Relaxed point defects in GdRb5O4 (Pmmn)

Each is one defect in a periodic cell, named by the atoms that it adds and removes. Nearby atoms may have rearranged, and its site needn't be the most stable one. Unless it was free, the lattice is the bulk crystal's, which may come from another functional.

One interstitial O atom (Gd2O9Rb10, net moment 14 μB), relaxed in r2SCAN with the lattice free:
21
Lattice="0.0515 -0.0961 -6.6885 -0.2952 -8.5837 -0.1252 -8.9206 -0.3128 0.0686" pbc="T T T"
O -6.946 -8.457 -6.013
O -6.767 -4.8 -5.788
Rb -0.836 -8.22 -5.401
Rb -4.04 -4.42 -5.029
Rb -0.62 -4.063 -4.991
Rb -3.794 -0.514 -4.928
Gd -6.788 -6.697 -4.709
Rb -6.814 -2.337 -4.434
O -4.898 -6.706 -3.588
O -0.732 -1.683 -3.584
O -8.624 -6.798 -3.496
O -4.169 -2.387 -2.954
O -8.989 -2.954 -2.581
Rb -2.44 -6.623 -2.238
Gd -2.294 -2.333 -1.834
Rb -5.276 -8.585 -1.582
Rb -5.198 -4.549 -1.582
Rb -8.323 -0.454 -1.59
Rb -8.534 -5.201 -1.278
O -2.396 -4.199 -0.683
O -2.271 -0.506 -0.682
